Relaxed structures from a DFT study of interstitial Zn at the Ga core of the 30° Shockley partial in GaAs (F-43m)

They can include metastable forms and reference structures, such as a clean host or a free molecule. Learned potentials proposed many of the starting structures, and made any amorphous part.

The defect in the dipole's cell (As288Ga288Zn), relaxed in r2SCAN:
577
Lattice="21.4436 -19.6645 0.9696 20.3312 19.6645 -0.8532 0 0 16.0337" pbc="T T T"
As 12.496 9.409 -0.364
Ga 28.722 10.224 -0.285
As 17.196 6.132 -0.186
As 24.151 6.122 -0.157
Ga 19.516 6.942 -0.154
Ga 26.456 6.937 -0.209
As 19.489 9.394 -0.164
As 26.426 9.388 -0.21
Ga 14.83 10.224 -0.233
Ga 21.804 10.207 -0.158
As 14.852 12.681 -0.203
Ga 17.261 3.682 -0.122
As 21.805 12.662 -0.12
Ga 17.183 13.491 -0.127
Ga 24.114 13.477 -0.148
As 24.138 15.931 -0.071
Ga 15.214 0.415 0.05
As 17.243 15.947 -0.036
Ga 19.573 16.774 -0.014
As 12.969 -0.456 0.141
Ga 26.849 -2.867 0.231
Ga 12.987 -2.917 0.288
As 31.632 -3.616 0.359
Ga 10.729 -6.304 0.472
Ga 31.612 -6.093 0.486
As 10.757 -3.895 0.478
As 8.392 -7.007 0.598
Ga 6.099 -2.9 0.723
Zn 34.028 -2.865 0.886
As 6.14 -0.426 0.862
Ga 3.902 0.443 0.971
As 41.222 -0.425 1.11
Ga 38.931 0.41 1.179
As 4.22 2.885 1.208
Ga 6.581 3.688 1.269
As 34.279 -0.383 1.409
As 6.637 6.145 1.369
Ga 34.496 3.756 1.518
As 34.53 6.197 1.545
Ga 8.983 6.932 1.555
Ga 11.333 10.26 1.614
As 11.427 2.81 1.682
As 32.197 3.004 1.678
As 13.69 6.132 1.718
Ga 29.908 6.996 1.672
As 29.891 9.435 1.695
As 9.582 -0.621 1.766
Ga 13.743 3.677 1.794
Ga 27.678 3.677 1.838
As 27.622 6.133 1.784
Ga 16.018 6.947 1.802
Ga 22.991 6.937 1.848
As 16.002 9.402 1.783
As 22.961 9.389 1.841
Ga 18.326 10.215 1.838
Ga 25.27 10.202 1.803
As 25.263 12.653 1.837
As 30.111 -0.41 1.907
As 18.432 2.856 1.905
As 25.381 2.854 1.9
Ga 20.744 3.671 1.914
As 20.679 6.123 1.858
As 18.34 12.67 1.877
Ga 20.658 13.487 1.896
As 23.217 -0.422 2.039
Ga 25.516 0.402 1.997
As 20.71 15.943 1.981
Ga 23.024 16.774 1.962
As 16.276 -0.415 2.11
Ga 11.765 0.397 2.075
Ga 18.574 0.408 2.064
As 18.728 -16.787 2.22
Ga 21.041 -15.958 2.183
As 21.039 -3.686 2.186
Ga 16.408 -2.867 2.215
Ga 23.351 -2.872 2.186
As 21.107 -13.502 2.256
Ga 16.502 -12.663 2.319
Ga 23.426 -12.685 2.264
As 16.503 -10.215 2.339
As 23.449 -10.228 2.29
Ga 18.812 -9.403 2.293
Ga 25.774 -9.415 2.33
As 18.788 -6.951 2.274
As 25.767 -6.958 2.302
Ga 21.1 -6.138 2.255
As 14.116 -3.703 2.307
As 28.048 -3.679 2.275
Ga 30.381 -2.849 2.287
Ga 14.155 -6.157 2.353
Ga 28.094 -6.137 2.369
Ga 9.556 -3.009 2.409
Ga 32.242 0.684 2.444
As 30.452 -10.257 2.479
Ga 11.876 -9.439 2.47
As 11.861 -6.997 2.498
As 32.806 -6.931 2.529
Ga 7.233 -6.2 2.616
As 7.251 -3.756 2.672
Ga 7.493 0.415 2.749
Ga 35.152 -6.13 2.771
As 35.206 -3.686 2.853
Ga 37.539 -2.907 2.965
As 2.834 -0.425 2.981
Ga 0.551 0.42 3.044
As 37.813 -0.444 3.179
As 7.796 2.828 3.261
Ga 35.568 0.435 3.366
As 35.632 2.905 3.492
Ga 10.169 3.588 3.608
As 10.165 6.073 3.592
Ga 33.381 6.996 3.568
As 12.498 9.405 3.646
Ga 31.085 3.856 3.688
As 31.051 6.269 3.682
Ga 12.494 6.932 3.697
Ga 28.735 10.225 3.718
As 14.926 2.854 3.842
As 28.847 2.863 3.826
As 17.19 6.125 3.822
As 24.159 6.124 3.848
Ga 26.464 6.947 3.794
As 19.49 9.393 3.843
As 26.432 9.399 3.795
Ga 14.832 10.216 3.78
Ga 21.807 10.21 3.85
As 14.855 12.673 3.812
Ga 28.94 0.383 3.941
As 21.916 2.853 3.926
Ga 17.252 3.672 3.889
Ga 24.218 3.671 3.898
Ga 19.511 6.939 3.855
As 21.817 12.667 3.886
Ga 17.183 13.487 3.889
Ga 24.13 13.488 3.859
As 24.182 15.947 3.933
As 26.647 -0.422 4.031
Ga 22.059 0.403 4.032
As 17.251 15.942 3.99
Ga 19.572 16.771 4.007
As 19.765 -0.418 4.057
Ga 15.055 0.411 4.083
As 22.184 -16.782 4.18
Ga 24.513 -15.952 4.189
Ga 17.598 -15.944 4.247
As 17.576 -3.689 4.216
As 24.529 -3.691 4.213
Ga 19.877 -2.869 4.181
Ga 26.848 -2.869 4.241
As 12.731 -0.435 4.197
As 17.648 -13.49 4.307
As 24.585 -13.497 4.271
Ga 19.957 -12.675 4.27
Ga 26.917 -12.684 4.332
As 19.968 -10.22 4.295
As 26.952 -10.223 4.349
Ga 22.284 -9.407 4.29
As 15.327 -6.961 4.343
As 22.266 -6.953 4.269
Ga 17.631 -6.14 4.28
Ga 24.587 -6.144 4.29
Ga 12.939 -2.883 4.299
As 13.05 -10.235 4.442
Ga 15.35 -9.408 4.355
As 29.302 -6.932 4.4
As 31.676 -3.584 4.38
Ga 29.287 -9.405 4.454
Ga 10.67 -6.14 4.489
Ga 31.637 -6.066 4.489
As 10.636 -3.661 4.502
As 8.383 -6.992 4.605
Ga 6.169 -2.901 4.725
As 6.415 -0.437 4.821
Ga 34.072 -2.863 4.852
Ga 4.089 0.417 4.944
Ga 32.268 0.66 4.922
As 41.17 -0.428 5.145
Ga 38.888 0.414 5.223
As 4.249 2.874 5.207
As 34.382 -0.437 5.324
Ga 6.596 3.678 5.262
As 6.648 6.139 5.365
Ga 34.514 3.775 5.511
As 32.229 2.995 5.644
As 34.535 6.21 5.557
Ga 8.988 6.932 5.556
Ga 11.332 10.257 5.621
As 11.385 2.786 5.713
As 13.678 6.112 5.732
Ga 29.9 7.012 5.709
As 29.888 9.447 5.715
Ga 13.723 3.65 5.812
Ga 27.669 3.682 5.814
As 27.617 6.138 5.791
Ga 16.012 6.933 5.813
As 16.002 9.389 5.792
As 22.961 9.386 5.848
Ga 18.327 10.205 5.847
Ga 25.268 10.198 5.811
As 25.258 12.647 5.85
As 30.239 -0.361 5.923
As 18.437 2.856 5.909
As 25.375 2.855 5.907
Ga 20.747 3.671 5.918
As 20.681 6.122 5.863
Ga 22.992 6.935 5.852
As 18.348 12.661 5.884
Ga 20.666 13.484 5.901
Ga 18.59 0.408 6.033
Ga 25.49 0.402 6.022
As 20.726 15.941 5.985
Ga 23.038 16.78 5.959
As 16.299 -0.421 6.056
As 23.197 -0.422 6.06
As 18.724 -16.785 6.236
Ga 21.038 -15.953 6.198
As 21.038 -3.686 6.2
Ga 16.408 -2.872 6.207
Ga 23.349 -2.873 6.196
As 21.105 -13.498 6.267
Ga 16.508 -12.659 6.327
Ga 23.424 -12.675 6.274
As 23.452 -10.219 6.298
Ga 18.814 -9.401 6.305
Ga 25.779 -9.406 6.34
As 18.787 -6.95 6.288
As 25.777 -6.947 6.309
Ga 14.16 -6.16 6.347
Ga 21.099 -6.138 6.267
As 14.117 -3.708 6.285
As 28.077 -3.659 6.275
Ga 30.41 -2.798 6.297
Ga 11.624 0.385 6.272
As 16.505 -10.211 6.353
Ga 11.875 -9.441 6.445
As 11.864 -7.001 6.439
Ga 28.107 -6.122 6.375
As 30.453 -10.257 6.486
As 32.795 -6.932 6.54
Ga 7.228 -6.213 6.635
Ga 9.523 -3.007 6.627
As 7.226 -3.773 6.717
Ga 35.138 -6.151 6.778
As 35.183 -3.691 6.891
As 2.875 -0.417 6.924
Ga 37.534 -2.883 6.969
Ga 0.586 0.42 7.008
Ga 7.35 0.436 6.95
As 37.715 -0.42 7.217
As 9.516 -0.614 7.257
As 7.758 2.855 7.29
Ga 35.423 0.442 7.367
As 35.604 2.902 7.496
Ga 10.148 3.605 7.63
As 10.155 6.084 7.603
Ga 33.37 7.004 7.578
Ga 31.078 3.745 7.672
As 31.066 6.194 7.679
Ga 12.49 6.934 7.705
As 12.496 9.407 7.653
Ga 28.721 10.226 7.732
As 14.948 2.851 7.849
As 28.811 2.887 7.826
As 17.198 6.128 7.83
Ga 26.454 6.94 7.802
As 26.425 9.39 7.804
Ga 14.833 10.212 7.784
As 14.859 12.672 7.814
Ga 28.989 0.44 7.879
As 21.91 2.851 7.935
Ga 17.262 3.679 7.894
Ga 24.213 3.671 7.906
As 24.15 6.122 7.858
Ga 19.518 6.939 7.862
As 19.492 9.391 7.853
Ga 21.807 10.205 7.859
As 21.81 12.659 7.898
Ga 17.19 13.485 7.89
Ga 24.117 13.476 7.869
As 24.143 15.93 7.947
As 26.692 -0.411 8.014
Ga 22.02 0.4 8.044
As 17.256 15.942 7.982
Ga 19.586 16.776 8.006
As 19.72 -0.416 8.071
Ga 15.214 0.414 8.066
As 22.195 -16.783 8.183
Ga 24.523 -15.955 8.188
As 17.557 -3.685 8.225
As 24.539 -3.685 8.216
Ga 19.861 -2.867 8.188
Ga 26.86 -2.86 8.238
As 12.969 -0.456 8.158
Ga 17.583 -15.957 8.259
As 17.64 -13.499 8.318
As 24.589 -13.499 8.271
Ga 19.951 -12.681 8.28
Ga 26.923 -12.694 8.334
As 19.969 -10.225 8.303
Ga 22.285 -9.408 8.299
As 22.271 -6.954 8.276
Ga 17.617 -6.138 8.29
Ga 24.592 -6.14 8.296
Ga 12.986 -2.917 8.305
As 26.952 -10.23 8.355
Ga 15.337 -9.408 8.365
As 15.311 -6.957 8.354
As 29.296 -6.936 8.411
As 31.644 -3.588 8.401
As 13.027 -10.213 8.453
Ga 29.286 -9.411 8.463
Ga 10.729 -6.304 8.489
Ga 31.628 -6.072 8.506
As 10.757 -3.895 8.495
As 8.392 -7.005 8.615
Ga 6.103 -2.901 8.741
Ga 34.002 -2.822 8.881
As 6.143 -0.427 8.881
Ga 3.906 0.443 8.991
As 41.219 -0.424 9.131
Ga 38.926 0.409 9.2
As 4.222 2.885 9.226
As 34.172 -0.378 9.322
Ga 6.582 3.688 9.286
As 6.637 6.144 9.386
Ga 34.492 3.749 9.532
As 34.526 6.191 9.56
Ga 8.983 6.93 9.572
Ga 11.331 10.252 9.631
As 11.427 2.809 9.698
As 32.187 3.011 9.684
As 13.691 6.129 9.735
Ga 29.904 7.002 9.69
As 29.89 9.44 9.713
As 9.584 -0.621 9.784
Ga 13.743 3.674 9.811
Ga 27.667 3.691 9.844
As 27.617 6.144 9.798
Ga 16.02 6.941 9.818
As 16.005 9.395 9.798
Ga 25.271 10.201 9.82
As 30.037 -0.413 9.93
As 18.433 2.855 9.923
As 25.375 2.857 9.913
Ga 20.744 3.67 9.93
As 20.68 6.122 9.875
Ga 22.992 6.935 9.865
As 22.962 9.387 9.859
Ga 18.329 10.21 9.854
As 18.344 12.665 9.894
As 25.264 12.652 9.854
Ga 20.662 13.485 9.912
As 23.202 -0.422 10.048
Ga 25.496 0.404 9.998
As 20.716 15.941 9.999
Ga 23.029 16.773 9.979
As 16.277 -0.415 10.127
Ga 11.767 0.397 10.092
Ga 18.576 0.408 10.079
As 18.73 -16.791 10.239
Ga 21.042 -15.959 10.202
As 21.035 -3.688 10.199
Ga 16.407 -2.867 10.232
Ga 23.345 -2.873 10.194
As 21.106 -13.503 10.273
Ga 16.498 -12.668 10.335
Ga 23.426 -12.685 10.281
As 23.449 -10.229 10.306
Ga 18.81 -9.406 10.309
Ga 25.774 -9.416 10.347
As 18.786 -6.954 10.29
As 25.766 -6.958 10.317
Ga 21.098 -6.14 10.27
As 14.115 -3.703 10.324
As 28.048 -3.68 10.287
Ga 30.372 -2.828 10.327
Ga 32.162 0.661 10.324
As 16.501 -10.219 10.355
Ga 14.155 -6.156 10.371
Ga 28.093 -6.138 10.387
Ga 9.557 -3.009 10.428
As 30.45 -10.259 10.497
Ga 11.874 -9.436 10.489
As 11.861 -6.995 10.516
As 32.795 -6.937 10.548
Ga 7.234 -6.2 10.635
As 7.253 -3.756 10.691
Ga 35.139 -6.156 10.777
Ga 7.496 0.415 10.767
As 35.189 -3.696 10.86
Ga 37.547 -2.897 10.966
As 2.834 -0.426 10.998
Ga 0.549 0.418 11.063
As 37.772 -0.44 11.19
Ga 35.486 0.366 11.302
As 7.796 2.827 11.278
As 35.611 2.855 11.492
Ga 10.17 3.587 11.624
As 10.164 6.071 11.609
Ga 33.378 6.991 11.583
Ga 31.079 3.85 11.703
As 31.048 6.264 11.696
Ga 12.494 6.93 11.713
As 12.497 9.401 11.662
Ga 28.735 10.225 11.738
As 28.827 2.883 11.835
As 17.191 6.124 11.841
Ga 26.462 6.949 11.812
As 26.431 9.4 11.814
Ga 14.831 10.213 11.789
As 14.852 12.669 11.82
Ga 28.859 0.413 11.906
As 14.927 2.854 11.859
As 21.915 2.852 11.944
Ga 17.253 3.671 11.907
Ga 24.216 3.671 11.915
As 24.158 6.124 11.867
Ga 19.512 6.938 11.872
As 19.491 9.392 11.862
Ga 21.807 10.209 11.867
As 21.818 12.666 11.905
Ga 17.181 13.484 11.899
Ga 24.13 13.486 11.876
As 26.596 -0.426 12.042
Ga 22.057 0.402 12.049
As 17.241 15.939 11.998
As 24.183 15.945 11.952
Ga 19.564 16.77 12.016
As 19.764 -0.419 12.075
Ga 15.057 0.411 12.101
As 22.184 -16.784 12.199
Ga 24.513 -15.953 12.207
As 17.575 -3.69 12.232
As 24.513 -3.696 12.222
Ga 19.876 -2.87 12.197
Ga 26.824 -2.871 12.242
As 12.733 -0.435 12.215
Ga 17.577 -15.966 12.26
As 17.636 -13.507 12.323
As 24.583 -13.499 12.288
Ga 19.947 -12.686 12.286
Ga 26.916 -12.687 12.349
As 19.962 -10.229 12.311
Ga 22.278 -9.414 12.306
As 22.26 -6.959 12.284
Ga 24.58 -6.15 12.304
Ga 17.63 -6.142 12.296
Ga 12.94 -2.883 12.317
As 26.949 -10.226 12.365
Ga 15.348 -9.411 12.371
As 15.326 -6.963 12.359
As 29.297 -6.938 12.417
As 31.657 -3.589 12.408
As 13.048 -10.239 12.459
Ga 29.284 -9.411 12.473
Ga 10.67 -6.14 12.508
Ga 31.631 -6.075 12.515
As 10.637 -3.661 12.52
As 8.384 -6.992 12.624
Ga 6.17 -2.902 12.743
As 6.416 -0.438 12.837
Ga 32.214 0.659 12.796
Ga 34.055 -2.88 12.889
Ga 4.089 0.415 12.96
As 41.152 -0.428 13.154
Ga 38.864 0.411 13.237
As 4.248 2.872 13.224
Ga 6.596 3.676 13.279
As 34.324 -0.44 13.356
As 6.646 6.137 13.382
Ga 34.502 3.749 13.511
As 34.53 6.191 13.568
Ga 8.987 6.929 13.573
Ga 11.33 10.256 13.636
As 11.385 2.786 13.73
As 32.216 2.963 13.652
As 13.678 6.114 13.749
Ga 29.902 7.005 13.728
As 29.889 9.442 13.733
Ga 13.723 3.651 13.829
Ga 27.663 3.687 13.834
As 27.616 6.141 13.811
Ga 16.01 6.937 13.829
As 15.998 9.394 13.808
Ga 25.268 10.197 13.83
As 30.161 -0.375 13.88
As 18.438 2.856 13.929
As 25.371 2.855 13.927
Ga 20.748 3.671 13.938
As 20.681 6.122 13.882
Ga 22.993 6.934 13.871
As 22.96 9.386 13.867
Ga 18.324 10.209 13.862
As 25.257 12.646 13.869
As 18.342 12.664 13.9
Ga 20.661 13.486 13.916
Ga 25.478 0.403 14.048
As 20.717 15.942 13.998
Ga 23.031 16.779 13.973
As 16.301 -0.421 14.074
As 23.189 -0.425 14.082
Ga 18.592 0.408 14.053
Ga 21.031 -15.957 14.212
As 21.035 -3.689 14.217
Ga 16.41 -2.873 14.225
Ga 23.345 -2.875 14.213
As 18.715 -16.789 14.25
As 21.099 -13.502 14.283
Ga 16.501 -12.668 14.341
Ga 23.419 -12.68 14.29
As 23.445 -10.226 14.314
Ga 18.81 -9.406 14.321
As 18.785 -6.954 14.305
As 25.763 -6.958 14.325
Ga 21.097 -6.142 14.284
As 14.118 -3.709 14.302
As 28.021 -3.679 14.28
Ga 30.342 -2.858 14.318
Ga 11.625 0.386 14.288
As 16.501 -10.218 14.368
Ga 25.771 -9.415 14.357
Ga 14.16 -6.161 14.364
Ga 28.091 -6.141 14.391
As 30.451 -10.261 14.503
Ga 11.876 -9.443 14.462
As 11.864 -7.002 14.456
As 32.798 -6.939 14.556
Ga 9.523 -3.007 14.645
Ga 7.227 -6.213 14.653
As 7.225 -3.773 14.736
Ga 35.143 -6.137 14.782
As 35.163 -3.703 14.909
As 2.869 -0.418 14.937
Ga 37.501 -2.907 14.974
Ga 0.578 0.418 15.018
Ga 7.35 0.436 14.967
As 37.713 -0.437 15.232
As 9.515 -0.614 15.274
As 7.758 2.854 15.307
Ga 35.442 0.457 15.414
As 35.603 2.915 15.509
Ga 10.148 3.606 15.647
As 10.155 6.084 15.62
Ga 33.372 6.995 15.591
Ga 32.326 -0.789 15.671
Ga 31.083 3.726 15.692
As 31.071 6.178 15.695
Ga 12.489 6.937 15.722
As 28.811 2.883 15.842
Ga 28.979 0.437 15.903
As 14.948 2.853 15.866
Ga 24.215 3.67 15.928
As 26.689 -0.418 16.037
As 21.912 2.85 15.955
As 19.722 -0.417 16.093
Ga 22.024 0.398 16.07
As 22.191 -16.786 16.197
Ga 24.519 -15.958 16.204
As 17.559 -3.685 16.243
As 24.531 -3.688 16.236
Ga 19.863 -2.868 16.208
Ga 17.583 -15.95 16.274
As 17.64 -13.495 16.334
As 24.584 -13.504 16.287
Ga 19.951 -12.679 16.297
As 19.968 -10.224 16.32
Ga 22.284 -9.41 16.317
As 22.269 -6.955 16.294
Ga 17.618 -6.139 16.307
Ga 24.589 -6.143 16.315
Ga 26.918 -12.701 16.35
As 26.945 -10.239 16.371
Ga 15.337 -9.41 16.381
As 15.311 -6.959 16.371
As 29.282 -6.953 16.425
As 13.027 -10.22 16.468
Ga 29.276 -9.422 16.479
